Relaxed point defects in Cd4TeSeS2 (I-42m)

Each is one defect in a periodic cell, named by the atoms that it adds and removes. Nearby atoms may have rearranged, and its site needn't be the most stable one. Unless it was free, the lattice is the bulk crystal's, which may come from another functional.

One S vacancy (Cd24S11Se6Te6, charge +2), relaxed in r2SCAN+rVV10:
47
Lattice="3.0449 -9.1346 -6.0521 3.0449 9.1346 -6.0521 9.1346 -3.0449 6.0521" pbc="T T T"
S 6.074 -3.12 -9.078
Cd 7.588 -4.66 -7.702
Cd 4.58 -1.569 -7.731
Cd 10.744 -1.506 -7.736
Cd 7.959 0.97 -7.271
Cd 4.181 5.129 -7.311
Se 6.133 -6.15 -6.072
Te 3.088 2.97 -6.102
Te 3.101 -9.107 -6.018
Te 9.135 -3.038 -6.047
Se 5.995 -0.098 -6.035
Cd 5.15 -4.172 -4.8
Cd 13.105 -1.926 -4.812
Cd 7.597 -7.563 -4.403
Cd 10.635 -4.747 -4.429
Cd 7.602 -1.41 -4.376
Cd 4.693 1.489 -4.376
Cd 10.679 1.539 -4.411
Cd 7.509 4.627 -4.389
Cd 4.594 7.496 -4.349
S 6.133 -9.197 -3.085
S 9.136 -6.163 -2.979
S 12.053 -3.167 -2.972
S 3.054 0.069 -3.029
S 9.154 0.066 -3.035
S 6.127 3.04 -3.009
S 6.177 -2.956 -2.93
Cd 10.64 -7.759 -1.666
Cd 7.756 -4.52 -1.651
Cd 10.529 -1.563 -1.677
Cd 4.491 -1.492 -1.657
Cd 1.554 1.635 -1.681
Cd 7.714 1.614 -1.6
Cd 10.563 4.591 -1.633
Se 9.055 -9.076 -0.024
Te 12.11 -6.139 0.049
Te 6.059 -6.014 -0.044
Se 3.093 -2.971 0.015
Se 9.148 -3.036 -0.016
Te 6.109 0.018 -0.012
Se 9.185 3.068 0.007
Cd 10.635 -4.401 1.64
Cd 7.66 -1.607 1.592
Cd 10.603 1.523 1.593
S 9.073 -5.955 2.951
S 6.085 -3.046 2.982
S 9.124 -0.026 2.968

One S vacancy (Cd24S11Se6Te6, charge -2), relaxed in r2SCAN+rVV10:
47
Lattice="3.0449 -9.1346 -6.0521 3.0449 9.1346 -6.0521 9.1346 -3.0449 6.0521" pbc="T T T"
S 6.091 -3.01 -9.084
Cd 7.577 1.931 -8.215
Cd 4.628 4.103 -8.207
Cd 10.68 -1.406 -7.759
Cd 7.548 -4.638 -7.733
Cd 4.654 -1.482 -7.537
Se 6.223 0.234 -6.272
Se 5.905 5.874 -6.289
Se 6.102 -6.055 -6.077
Te 9.127 -3.024 -6.071
Se 12.171 -0.039 -6.082
Te 9.142 2.984 -6.025
Te 3.031 3.088 -6.012
Te 3.231 -3.249 -5.829
Te 15.055 -2.824 -5.849
Cd 4.587 7.506 -4.618
Cd 7.523 -1.315 -4.524
Cd 4.654 1.422 -4.478
Cd 7.503 4.668 -4.536
Cd 7.536 -7.563 -4.447
Cd 10.688 -4.622 -4.381
Cd 10.84 1.503 -4.374
Cd 4.655 -5.064 -3.916
Cd 13.576 -1.055 -3.925
S 6.029 -9.194 -3.153
S 6.142 -2.969 -3.094
S 6.108 3.043 -3.066
S 9.095 6.084 -3.066
S 9.111 -6.101 -2.994
S 3.061 0.002 -3.016
S 9.193 -0.007 -3.041
S 12.166 -3.137 -2.944
S 12.204 3.111 -2.91
Cd 7.706 1.581 -1.681
Cd 7.612 -4.474 -1.622
Cd 4.458 -1.693 -1.636
Cd 10.614 -1.614 -1.591
Cd 1.571 1.542 -1.566
Cd 10.61 4.619 -1.563
Cd 10.613 -7.619 -1.538
Se 9.158 -3.096 0.045
Te 6.094 -0.037 -0.043
Se 9.117 3.063 0.002
Cd 10.659 -4.594 1.643
Cd 7.691 -1.588 1.657
Cd 10.572 1.604 1.685
S 9.119 0.006 3.069

One S vacancy (Cd24S11Se6Te6, charge -1, atomic moments summing to 0.5 μB), relaxed in r2SCAN+rVV10:
47
Lattice="3.0449 -9.1346 -6.0521 3.0449 9.1346 -6.0521 9.1346 -3.0449 6.0521" pbc="T T T"
S 6.098 -3.033 -9.078
S 9.07 -0.006 -9.141
Cd 4.751 4.183 -8.152
Cd 7.448 1.852 -8.142
Cd 7.525 -4.644 -7.676
Cd 10.697 -1.404 -7.707
Cd 4.659 -1.483 -7.572
Se 5.927 5.917 -6.258
Se 6.197 0.197 -6.238
Te 9.135 -3.034 -6.052
Te 9.093 3.013 -6.103
Te 3.074 3.095 -6.095
Se 6.063 -6.069 -5.997
Se 12.205 -0.021 -6.019
Te 3.198 -3.206 -5.862
Te 15.1 -2.879 -5.892
Cd 7.501 -1.368 -4.505
Cd 4.636 1.438 -4.476
Cd 7.5 4.668 -4.508
Cd 4.612 7.513 -4.55
Cd 7.567 -7.566 -4.42
Cd 10.738 -4.604 -4.377
Cd 10.74 1.501 -4.42
Cd 4.534 -5.003 -3.99
Cd 13.703 -1.123 -4.004
S 6.089 -3.026 -3.091
S 6.075 3.057 -3.052
S 9.154 -6.095 -2.997
S 12.211 -3.072 -2.958
S 3.055 0.006 -3.025
S 9.141 -0.001 -3.047
S 12.205 3.036 -2.966
S 9.102 6.085 -3.043
Cd 7.673 1.595 -1.67
Cd 10.629 -7.643 -1.561
Cd 7.647 -4.472 -1.647
Cd 4.467 -1.666 -1.636
Cd 10.594 -1.593 -1.615
Cd 1.588 1.554 -1.578
Cd 10.619 4.564 -1.589
Se 9.156 -3.081 0.028
Te 6.092 -0.036 -0.027
Se 9.124 3.055 -0.001
Cd 10.633 -4.574 1.642
Cd 10.606 1.595 1.641
Cd 7.693 -1.592 1.663
S 9.152 0.004 3.046

One Se vacancy (Cd24S12Se5Te6, charge +2), relaxed in r2SCAN+rVV10:
47
Lattice="3.0449 -9.1346 -6.0521 3.0449 9.1346 -6.0521 9.1346 -3.0449 6.0521" pbc="T T T"
S 6.133 -3.121 -9.186
Cd 4.356 -1.725 -8.19
Cd 7.807 1.728 -8.103
Cd 10.806 -1.404 -7.706
Cd 4.661 4.68 -7.73
Cd 7.507 -4.588 -7.606
Te 3.123 -2.9 -6.058
Te 9.049 -2.862 -6.095
Te 3.205 2.929 -6.112
Se 6.088 6.075 -6.061
Se 6.101 -6.132 -6.048
Te 9.007 2.903 -5.955
Cd 4.658 -4.597 -4.51
Cd 10.59 -4.597 -4.527
Cd 13.625 -1.449 -4.497
Cd 4.635 7.553 -4.475
Cd 7.636 -7.554 -4.443
Cd 10.783 1.399 -4.42
Cd 7.52 4.677 -4.399
Cd 4.394 1.725 -3.974
Cd 7.815 -1.734 -3.939
S 6.133 -9.172 -3.098
S 3.013 -6.037 -3.133
S 12.096 -2.992 -3.14
S 9.133 -6.061 -3.02
S 3.006 -0.046 -2.965
S 12.173 3.029 -3.045
S 9.126 6.073 -3.015
S 6.045 -3.128 -2.934
S 9.22 0.027 -2.92
S 6.134 3.113 -2.909
Cd 10.687 -7.594 -1.668
Cd 10.578 4.472 -1.662
Cd 4.509 -1.583 -1.581
Cd 1.523 1.588 -1.601
Cd 7.712 1.6 -1.571
Cd 7.612 -4.655 -1.525
Cd 10.599 -1.673 -1.539
Se 9.202 -9.062 -0.065
Se 9.054 -3.082 0.014
Te 6.137 -0.026 -0.001
Se 9.15 3.07 0.043
Te 12.146 6.06 -0.013
Cd 10.639 1.47 1.501
Cd 10.54 -4.48 1.639
Cd 7.678 -1.589 1.7
S 9.17 0.019 3.005

One Te vacancy (Cd24S12Se6Te5, charge +2), relaxed in r2SCAN+rVV10:
47
Lattice="3.0449 -9.1346 -6.0521 3.0449 9.1346 -6.0521 9.1346 -3.0449 6.0521" pbc="T T T"
S 6.047 -3.072 -9.058
Cd 10.698 -1.483 -7.653
Cd 4.64 -1.448 -7.65
Cd 7.509 -4.69 -7.63
Cd 7.541 1.453 -7.631
Cd 4.617 4.627 -7.642
Te 9.079 -3.042 -6.052
Te 3.053 2.999 -6.05
Se 6.007 -6.16 -6.005
Se 6.098 -0.013 -6.029
Cd 10.744 1.419 -4.488
Cd 7.492 4.641 -4.472
Cd 7.58 -7.572 -4.425
Cd 4.611 -4.589 -4.408
Cd 10.67 -4.615 -4.435
Cd 7.55 -1.443 -4.366
Cd 4.672 1.449 -4.397
Cd 13.411 -1.226 -4.115
Cd 4.85 7.306 -4.089
S 6.088 -9.106 -3.005
S 3.072 -6.085 -2.997
S 9.13 -6.095 -3.046
S 12.184 -3.082 -3.033
S 6.082 -3.048 -3.025
S 3.037 -0.033 -3.032
S 9.168 0.023 -3.037
S 6.083 3.072 -3.014
Cd 10.358 4.269 -1.982
Cd 1.806 1.814 -1.937
Cd 10.613 -7.623 -1.662
Cd 7.673 -4.511 -1.67
Cd 7.713 1.621 -1.656
Cd 4.57 -1.553 -1.639
Cd 10.568 -1.596 -1.646
Se 9.217 -9.188 -0.047
Te 6.098 -6.074 0.003
Te 12.18 -6.087 -0.007
Se 9.127 -3.06 -0.032
Se 2.999 -2.947 -0.028
Te 6.133 0.038 -0.018
Se 9.18 3.123 0
Cd 10.588 -4.491 1.586
Cd 7.685 -1.602 1.579
Cd 10.597 1.574 1.576
S 9.172 -6.107 2.991
S 6.067 -3.008 2.986
S 9.104 0.001 2.993

One Te vacancy (Cd24S12Se6Te5, charge -2), relaxed in r2SCAN+rVV10:
47
Lattice="3.0449 -9.1346 -6.0521 3.0449 9.1346 -6.0521 9.1346 -3.0449 6.0521" pbc="T T T"
Cd 7.13 -0.955 -10.491
S 6.093 -3.057 -9.102
S 9.179 0.019 -9.011
S 6.108 3.061 -9.012
Cd 7.334 -4.782 -7.668
Cd 4.624 -1.485 -7.719
Cd 10.751 -1.463 -7.626
Cd 7.622 1.522 -7.633
Cd 4.692 4.716 -7.65
Se 5.784 -6.392 -6.193
Te 9.046 -3.146 -6.083
Se 6.094 -0.002 -6.046
Te 3.056 3.072 -6.044
Se 12.446 -0.302 -5.918
Te 9.164 3.078 -5.891
Se 5.839 6.401 -5.924
Cd 7.466 -7.559 -4.49
Cd 4.639 -4.735 -4.454
Cd 10.776 -4.678 -4.47
Cd 14.296 -2.042 -4.47
Cd 7.551 -1.48 -4.393
Cd 10.922 1.328 -4.446
Cd 4.607 1.442 -4.372
Cd 7.386 4.815 -4.437
S 9.123 -6.135 -3.069
S 12.192 -3.063 -3.074
S 6.056 -3.091 -3.019
S 3.023 -0.019 -3.014
S 9.171 0.011 -3.047
S 12.187 3.034 -3.015
S 6.076 3.084 -3.027
Cd 10.652 -1.599 -1.669
Cd 7.872 1.793 -1.661
Cd 10.524 -7.789 -1.634
Cd 7.676 -4.551 -1.631
Cd 4.456 -1.604 -1.611
Cd 0.928 0.984 -1.583
Cd 11.154 5.119 -1.625
Te 6.149 0.127 -0.138
Se 9.42 3.337 -0.147
Te 12.164 -6.141 -0.031
Se 9.136 -3.033 -0.018
Cd 10.603 -4.537 1.637
Cd 7.611 -1.526 1.59
Cd 10.53 1.658 1.608
S 6.056 -2.999 2.987
S 9.112 0.017 2.974

One Te vacancy (Cd24S12Se6Te5, charge -1, atomic moments summing to 0.5 μB), relaxed in r2SCAN+rVV10:
47
Lattice="3.0449 -9.1346 -6.0521 3.0449 9.1346 -6.0521 9.1346 -3.0449 6.0521" pbc="T T T"
Cd 7.195 -1.066 -10.625
S 6.085 -2.995 -9.138
S 9.095 0.011 -9.083
S 6.079 2.984 -9.091
Cd 7.375 -4.717 -7.697
Cd 4.619 -1.478 -7.685
Cd 10.703 -1.446 -7.665
Cd 4.696 4.667 -7.679
Cd 7.575 1.496 -7.628
Se 5.833 -6.327 -6.19
Te 9.054 -3.117 -6.072
Se 6.057 0.01 -6.005
Te 3.06 3.06 -6.044
Se 12.372 -0.244 -5.947
Te 9.157 3.077 -5.939
Se 5.888 6.326 -5.943
Cd 14.194 -1.97 -4.631
Cd 7.473 -7.555 -4.489
Cd 10.768 -4.669 -4.463
Cd 4.637 -4.723 -4.439
Cd 7.546 -1.464 -4.384
Cd 10.892 1.401 -4.414
Cd 7.463 4.791 -4.402
Cd 4.57 1.45 -4.32
S 9.127 -6.134 -3.076
S 12.266 -3.059 -3.127
S 6.048 -3.081 -3.021
S 9.183 0.017 -3.045
S 6.083 3.089 -3.019
S 2.948 -0.005 -2.95
Cd 10.693 -1.598 -1.714
Cd 7.851 1.763 -1.659
Cd 10.527 -7.78 -1.65
Cd 7.681 -4.539 -1.648
Cd 4.46 -1.594 -1.615
Cd 11.082 5.03 -1.487
Cd 1.012 1.064 -1.435
Se 9.167 -3.027 -0.059
Te 6.148 0.104 -0.111
Se 9.397 3.274 -0.099
Te 12.156 -6.148 -0.027
Cd 10.605 -4.518 1.614
Cd 7.649 -1.55 1.57
Cd 10.547 1.602 1.649
S 6.126 -2.994 3.047
S 9.129 -0.06 3.039
S 9.16 -6.038 3.084

One Cd vacancy (Cd23S12Se6Te6, charge -1, atomic moments summing to 0.6 μB), relaxed in r2SCAN+rVV10:
47
Lattice="3.0449 -9.1346 -6.0521 3.0449 9.1346 -6.0521 9.1346 -3.0449 6.0521" pbc="T T T"
Te 6.088 -0.004 -12.067
S 6.128 -2.998 -9.052
S 6.127 3.038 -8.955
S 9.12 0.056 -8.933
Cd 10.744 -1.465 -7.78
Cd 4.59 4.614 -7.77
Cd 7.57 -4.612 -7.659
Cd 4.819 -1.254 -7.661
Te 8.806 2.728 -6.301
Te 3.174 -2.954 -6.085
Se 6.38 0.256 -6.121
Se 6.023 6.082 -6.053
Se 6.1 -6.078 -6.026
Te 9.176 -3.019 -6.029
Cd 10.611 1.478 -4.56
Cd 4.689 1.389 -4.465
Cd 7.555 4.517 -4.539
Cd 10.724 -4.62 -4.356
Cd 7.524 -1.413 -4.428
Cd 7.473 -7.619 -4.341
Cd 4.554 -4.698 -4.35
Cd 13.717 -1.357 -4.329
Cd 4.739 7.642 -4.319
S 6.077 -3.042 -3.051
S 12.089 3.028 -3.105
S 9.125 6.001 -3.105
S 9.131 -6.116 -3.018
S 12.21 -3.014 -3.01
S 3.047 -0.011 -3.042
S 9.152 0.005 -3.012
S 6.072 3.045 -3.023
Cd 7.544 -4.629 -1.651
Cd 10.628 -7.639 -1.59
Cd 4.484 -1.622 -1.619
Cd 10.573 -1.607 -1.617
Cd 1.602 1.577 -1.605
Cd 7.68 1.6 -1.64
Cd 10.598 4.508 -1.617
Se 9.164 -9.151 -0.011
Se 9.053 -3.144 -0.035
Te 6.076 0.006 0
Te 12.158 -0.007 0.034
Se 9.134 3.047 0.034
Cd 10.596 -4.54 1.624
Cd 7.674 -1.598 1.629
Cd 10.617 1.616 1.7
S 9.128 -0.011 3.042

One interstitial S atom (Cd24S13Se6Te6, charge -2), relaxed in r2SCAN+rVV10:
49
Lattice="3.0449 -9.1346 -6.0521 3.0449 9.1346 -6.0521 9.1346 -3.0449 6.0521" pbc="T T T"
S 6.086 -3.073 -9.091
S 8.887 -0.031 -9.148
Cd 4.658 4.64 -7.759
Cd 7.555 -4.636 -7.699
Cd 4.64 -1.548 -7.653
Cd 10.764 -1.411 -7.713
Cd 7.508 1.382 -7.67
Te 9.15 -2.986 -6.128
Se 6.198 -6.172 -6.048
Se 6.036 -0.035 -6.007
Se 12.211 -0.042 -5.732
Cd 4.648 -4.757 -4.514
Cd 7.53 4.543 -4.548
Cd 4.522 7.542 -4.497
Cd 7.66 -7.616 -4.375
Cd 10.738 -4.537 -4.444
Cd 7.555 -1.479 -4.411
Cd 4.548 1.424 -4.404
Cd 13.695 -1.5 -4.255
Cd 10.716 1.457 -4.319
S 6.03 -3.105 -3.163
S 2.936 -0.083 -3.154
S 6.016 3.059 -3.122
S 9.073 5.832 -3.087
S 9.153 -9.094 -3.032
S 3.12 -6.078 -2.983
S 9.139 -5.793 -3.019
S 9.111 -0.027 -3.013
S 12.172 3.066 -2.988
S 12.21 -3.093 -2.939
Cd 4.398 -1.685 -1.847
Cd 7.611 -4.402 -1.651
Cd 7.639 1.643 -1.729
Cd 10.565 -7.694 -1.616
Cd 10.561 -1.625 -1.636
Cd 1.68 1.52 -1.63
Cd 10.509 4.444 -1.626
Te 5.993 -0.047 -0.395
Te 6.137 -6.173 -0.063
Te 12.216 -0.011 -0.095
Te 12.141 -6.138 0.018
Se 3.019 -3.041 -0.047
Se 9.019 -2.948 0.03
Se 9.088 2.983 0.036
Cd 10.441 -4.526 1.534
Cd 10.648 1.539 1.609
Cd 7.557 -1.473 1.676
S 9.396 -0.029 3.045
Te 9.049 -3.023 5.99

One interstitial S atom (Cd24S13Se6Te6, charge -1, atomic moments summing to 0.7 μB), relaxed in r2SCAN+rVV10:
49
Lattice="3.0449 -9.1346 -6.0521 3.0449 9.1346 -6.0521 9.1346 -3.0449 6.0521" pbc="T T T"
S 6.081 -3.072 -9.07
S 8.869 0.005 -9.144
Cd 10.69 -1.464 -7.854
Cd 7.562 -4.635 -7.69
Cd 4.62 -1.498 -7.695
Cd 7.429 1.424 -7.7
Cd 4.64 4.627 -7.745
Te 9.153 -2.989 -6.128
Te 3.075 3.033 -6.108
Se 6.161 -6.115 -6.027
Se 6.029 -0.03 -6.024
Se 12.135 -0.032 -5.97
Se 6.034 6.053 -6.04
Cd 4.63 -4.665 -4.475
Cd 7.507 4.498 -4.496
Cd 4.501 7.541 -4.476
Cd 10.735 -4.524 -4.439
Cd 7.55 -1.47 -4.435
Cd 13.654 -1.452 -4.421
Cd 4.558 1.412 -4.403
Cd 10.688 1.45 -4.419
Cd 7.547 -7.487 -4.301
S 9.152 -9.12 -3.215
S 3.048 -6.068 -3.059
S 6.031 -3.036 -3.099
S 3.008 -0.099 -3.076
S 6.027 2.998 -3.051
S 9.094 5.804 -3.066
S 9.132 -5.793 -2.999
S 12.219 -3.024 -3.007
S 9.113 -0.012 -3.027
S 12.166 3.01 -3.043
Cd 10.571 -7.679 -1.705
Cd 4.413 -1.683 -1.679
Cd 7.693 1.635 -1.668
Cd 7.607 -4.378 -1.623
Cd 10.583 -1.597 -1.648
Cd 1.712 1.506 -1.594
Cd 10.544 4.376 -1.631
Te 6.08 -0.058 -0.202
Te 6.084 -6.152 -0.095
Te 12.144 -6.132 -0.037
Se 9.109 -2.994 0.03
Se 9.11 2.992 0.076
Cd 10.531 -4.552 1.581
Cd 10.651 1.532 1.64
Cd 7.723 -1.643 1.786
S 9.395 -0.049 3.09
Te 9.058 -3.054 5.963

One interstitial Se atom (Cd24S12Se7Te6, charge -2), relaxed in r2SCAN+rVV10:
49
Lattice="3.0449 -9.1346 -6.0521 3.0449 9.1346 -6.0521 9.1346 -3.0449 6.0521" pbc="T T T"
S 6.103 -3.055 -9.084
S 8.876 -0.017 -9.134
Cd 7.582 -4.615 -7.713
Cd 10.748 -1.44 -7.654
Cd 4.679 4.666 -7.738
Cd 4.68 -1.528 -7.639
Cd 7.527 1.395 -7.637
Se 6.188 -6.126 -6.066
Te 9.144 -2.995 -6.083
Te 3.106 3.046 -6.137
Te 3.046 -3.042 -5.989
Se 6.053 -0.015 -5.978
Se 12.241 -0.026 -5.689
Cd 4.658 -4.745 -4.488
Cd 7.547 4.555 -4.544
Cd 4.526 7.564 -4.493
Cd 7.614 -7.573 -4.415
Cd 10.774 -4.531 -4.417
Cd 7.565 -1.454 -4.38
Cd 4.555 1.436 -4.38
Cd 10.741 1.48 -4.296
Cd 13.732 -1.473 -4.216
S 6.039 -3.087 -3.151
S 2.937 -0.061 -3.138
S 6.036 3.073 -3.117
S 9.09 5.827 -3.076
Se 9.164 -9.07 -3.023
S 9.152 -5.754 -3.006
S 9.134 -0.009 -2.998
S 12.19 3.088 -2.961
S 3.148 -6.053 -2.946
S 12.245 -3.082 -2.923
Cd 4.393 -1.677 -1.852
Cd 7.658 1.66 -1.72
Cd 7.613 -4.384 -1.646
Cd 10.599 -1.601 -1.642
Cd 1.672 1.531 -1.619
Cd 10.514 4.451 -1.601
Cd 10.607 -7.622 -1.544
Te 5.993 -0.038 -0.423
Te 12.092 -12.137 -0.045
Te 6.165 -6.161 -0.045
Se 3.038 -3.016 -0.027
Se 9.059 -2.943 0.013
Se 9.103 2.985 0.056
Cd 10.442 -4.504 1.563
Cd 7.601 -1.5 1.638
Cd 10.676 1.545 1.622
S 9.419 -0.005 3.058

One interstitial Se atom (Cd24S12Se7Te6, charge -1, atomic moments summing to 0.7 μB), relaxed in r2SCAN+rVV10:
49
Lattice="3.0449 -9.1346 -6.0521 3.0449 9.1346 -6.0521 9.1346 -3.0449 6.0521" pbc="T T T"
S 6.098 -3.053 -9.062
S 8.859 0.016 -9.132
Cd 10.652 -1.498 -7.799
Cd 7.578 -4.62 -7.697
Cd 4.663 -1.465 -7.688
Cd 7.443 1.444 -7.683
Cd 4.658 4.646 -7.732
Te 9.142 -2.999 -6.077
Te 3.099 3.045 -6.102
Se 6.153 -6.08 -6.034
Te 3.059 -3.03 -6.044
Se 6.054 -0.005 -5.999
Se 6.049 6.067 -6.026
Se 12.154 -0.017 -5.94
Cd 7.524 4.501 -4.495
Cd 4.509 7.558 -4.476
Cd 4.648 -4.651 -4.445
Cd 10.772 -4.514 -4.412
Cd 7.559 -1.442 -4.4
Cd 13.682 -1.434 -4.408
Cd 4.568 1.425 -4.386
Cd 10.705 1.467 -4.401
Cd 7.519 -7.435 -4.309
Se 9.166 -9.101 -3.177
S 6.038 -3.016 -3.081
S 3.015 -0.08 -3.061
S 9.1 5.798 -3.056
S 3.066 -6.049 -3.042
S 9.149 -5.756 -2.981
S 12.25 -3.006 -2.993
S 9.134 0.009 -3.01
S 6.04 3.014 -3.045
S 12.181 3.024 -3.024
Cd 4.416 -1.666 -1.669
Cd 7.704 1.654 -1.656
Cd 10.632 -7.604 -1.637
Cd 7.613 -4.356 -1.614
Cd 10.611 -1.576 -1.646
Cd 1.716 1.518 -1.586
Cd 10.547 4.382 -1.618
Te 6.087 -0.042 -0.214
Te 6.11 -6.141 -0.087
Se 9.144 -2.99 0.024
Se 9.125 2.999 0.093
Cd 10.534 -4.532 1.615
Cd 10.68 1.544 1.647
Cd 7.77 -1.662 1.772
S 9.425 -0.022 3.102
Te 9.064 -3.042 5.965

One interstitial Te atom (Cd24S12Se6Te7, charge -2), loosely relaxed in r2SCAN+rVV10:
49
Lattice="3.0449 -9.1346 -6.0521 3.0449 9.1346 -6.0521 9.1346 -3.0449 6.0521" pbc="T T T"
S 9.05 -0.052 -9.059
S 6.184 -3.201 -8.934
Cd 4.605 -1.53 -7.823
Cd 10.673 -1.453 -7.671
Cd 7.55 1.452 -7.663
Cd 4.536 4.7 -7.685
Cd 7.566 -4.753 -7.47
Te 3.091 -3.108 -6.134
Se 6.075 -0.085 -6.112
Se 6.068 6.056 -6.051
Se 6.034 -6.214 -5.963
Te 9.217 -3.111 -5.969
Se 12.144 -0.011 -6.016
Te 8.938 3.008 -5.809
Cd 11.396 -4.462 -4.894
Cd 13.837 -1.343 -4.503
Cd 4.628 1.461 -4.54
Cd 4.626 -4.644 -4.41
Cd 7.56 -1.484 -4.429
Cd 7.548 -7.536 -4.265
Cd 10.703 1.436 -4.343
Cd 4.616 7.387 -4.311
Cd 7.409 4.672 -4.226
Te 11.199 -7.022 -4.069
S 5.979 -2.96 -3.081
S 12.339 -2.9 -3.089
S 3.171 -0.105 -3.14
S 9.099 -0.047 -3.022
S 5.941 3.013 -3.008
S 3.069 -6.026 -2.946
S 8.465 -5.855 -2.717
Cd 10.763 4.865 -2.279
Cd 10.583 -1.657 -1.716
Cd 10.192 -7.389 -1.566
Cd 4.49 -1.594 -1.6
Cd 7.689 1.684 -1.641
Cd 1.837 1.057 -1.37
Cd 7.235 -4.285 -1.338
Se 9.551 3.226 -0.796
Te 6.01 0.062 -0.074
Se 9.073 -2.954 0.001
Te 12.09 0.018 -0.027
Te 12.094 5.822 0.105
Cd 10.712 -4.433 1.418
Cd 7.849 -1.242 1.638
Cd 10.682 1.16 2.114
S 9.304 -6.056 2.786
S 5.994 -2.74 2.758
S 9.347 -0.59 3.504

Cd in place of one S atom (Cd25S11Se6Te6, charge +4), relaxed in r2SCAN+rVV10:
48
Lattice="3.0449 -9.1346 -6.0521 3.0449 9.1346 -6.0521 9.1346 -3.0449 6.0521" pbc="T T T"
S 6.17 -3.179 -9.14
Cd 10.788 -1.486 -7.847
Cd 4.605 -1.852 -7.744
Cd 7.624 -4.67 -7.639
Cd 4.4 1.268 -7.466
Cd 4.23 5.256 -7.379
Cd 8.076 0.925 -7.279
Te 9.165 -2.943 -6.077
Te 3.122 -9.08 -6.036
Se 6.155 -6.129 -6.043
Se 6.043 -0.157 -6.042
Te 3.068 3.148 -5.996
Cd 13.056 -1.955 -4.952
Cd 5.147 -4.179 -4.76
Cd 10.524 -4.815 -4.574
Cd 10.711 1.618 -4.505
Cd 7.616 -7.547 -4.389
Cd 7.524 4.651 -4.423
Cd 4.614 7.508 -4.426
Cd 7.755 -1.487 -4.204
Cd 4.747 1.509 -4.215
S 6.141 -9.209 -3.148
S 9.179 0.205 -3.063
S 9.176 -6.147 -2.975
S 12.085 -3.112 -2.957
S 3.069 0.095 -3.024
S 6.181 3.102 -2.986
S 6.177 -2.927 -2.921
Cd 10.639 -7.797 -1.683
Cd 7.758 -4.524 -1.679
Cd 1.597 1.674 -1.657
Cd 10.65 4.651 -1.719
Cd 4.529 -1.433 -1.637
Cd 10.366 -1.413 -1.607
Cd 7.736 1.679 -1.561
Se 9.018 -9.07 -0.077
Te 6.023 -5.985 -0.099
Se 3.139 -2.952 -0.021
Se 9.162 -3.045 -0.044
Te 6.149 0.073 -0.011
Se 9.26 3.161 -0.027
Te 12.084 -6.19 0.076
Cd 7.658 -1.611 1.539
Cd 10.69 -4.349 1.609
Cd 10.394 1.696 1.771
S 9.108 -5.922 2.872
S 6.111 -3.05 2.93
S 9.129 -0.066 2.962

Cd in place of one S atom (Cd25S11Se6Te6, charge -2), relaxed in r2SCAN+rVV10:
48
Lattice="3.0449 -9.1346 -6.0521 3.0449 9.1346 -6.0521 9.1346 -3.0449 6.0521" pbc="T T T"
S 6.029 -3.09 -9.018
Cd 5.366 2.643 -8.715
Cd 7.801 1.636 -8.102
Cd 10.707 -1.534 -7.682
Cd 7.443 -4.732 -7.617
Cd 4.605 -1.507 -7.538
Se 6.214 0.097 -6.169
Te 3.268 3.218 -6.239
Te 15.166 -3.033 -6.062
Se 12.169 -0.064 -6.107
Te 9.104 -3.119 -6.04
Te 9.129 2.995 -5.961
Se 6.036 6.19 -5.957
Se 5.918 -5.981 -5.881
Te 3.224 -3.233 -5.836
Cd 7.463 -7.542 -4.469
Cd 7.514 -1.419 -4.465
Cd 4.629 1.454 -4.528
Cd 10.518 -4.891 -4.404
Cd 13.21 -1.847 -4.423
Cd 10.83 1.435 -4.398
Cd 7.474 4.618 -4.428
Cd 4.5 7.55 -4.34
Cd 4.437 -4.864 -3.498
S 6.187 -9.285 -3.105
S 9.193 -0.029 -3.064
S 3.089 0.035 -3.025
S 6.04 3.025 -3.008
S 9.01 -6.229 -2.888
S 11.898 -3.41 -2.903
S 6.179 -2.984 -2.946
Cd 1.933 -3.882 -2.198
Cd 7.715 1.562 -1.725
Cd 4.532 -1.576 -1.577
Cd 10.704 -1.523 -1.61
Cd 1.649 1.609 -1.567
Cd 10.492 4.547 -1.612
Cd 10.692 -7.657 -1.542
Cd 7.673 -4.49 -1.512
Se 9.183 -2.951 0.013
Te 6.14 0.056 0.014
Se 9.124 2.981 0.009
Cd 10.693 -4.476 1.518
Cd 10.694 1.494 1.574
Cd 7.684 -1.569 1.689
S 8.987 -5.834 2.901
S 6.051 -3.051 2.979
S 9.187 0.003 3.034

Cd in place of one S atom (Cd25S11Se6Te6, charge -4), relaxed in r2SCAN+rVV10:
48
Lattice="3.0449 -9.1346 -6.0521 3.0449 9.1346 -6.0521 9.1346 -3.0449 6.0521" pbc="T T T"
Cd 5.309 2.48 -10.302
S 6.048 -2.96 -9.045
Cd 7.602 -4.56 -7.778
Cd 10.777 -1.439 -7.675
Cd 4.631 -1.274 -7.669
Cd 5.238 2.128 -7.513
Se 6.142 -6.041 -6.206
Te 3.158 -3.052 -6.137
Te 8.934 2.784 -6.117
Se 5.879 5.887 -6.102
Te 9.143 -3.023 -6.014
Se 12.283 -0.118 -5.985
Te 14.991 -2.943 -5.913
Se 6.108 -0.02 -5.836
Cd 7.538 -7.54 -4.525
Cd 10.748 1.422 -4.484
Cd 7.53 4.594 -4.509
Cd 4.583 7.543 -4.539
Cd 4.508 1.394 -4.275
Cd 4.509 -4.874 -4.221
Cd 10.725 -4.538 -4.24
Cd 7.543 -1.526 -4.235
S 6.218 -9.292 -3.192
S 12.231 -2.892 -3.062
S 12.024 3.109 -3.06
S 9.077 6.033 -3.07
S 9.075 -6.105 -3.024
S 6.077 -3.159 -2.973
S 9.201 -0.021 -2.968
S 6.109 3.01 -3.022
S 2.942 -0.105 -2.939
Cd 4.707 -7.254 -2.662
Cd 2.068 -4.331 -2.545
Cd 10.496 -7.66 -1.571
Cd 4.382 -1.797 -1.605
Cd 7.713 1.57 -1.637
Cd 10.542 4.53 -1.593
Cd 7.546 -4.663 -1.51
Cd 10.651 -1.607 -1.548
Cd 1.505 1.493 -1.522
Te 6.069 -0.089 -0.086
Se 9.094 -3.113 -0.003
Se 9.052 3.071 0.088
Te 12.088 0.091 0.17
Cd 10.587 -4.625 1.591
Cd 7.646 -1.632 1.653
Cd 10.461 1.645 1.825
S 9.039 -0.054 3.105
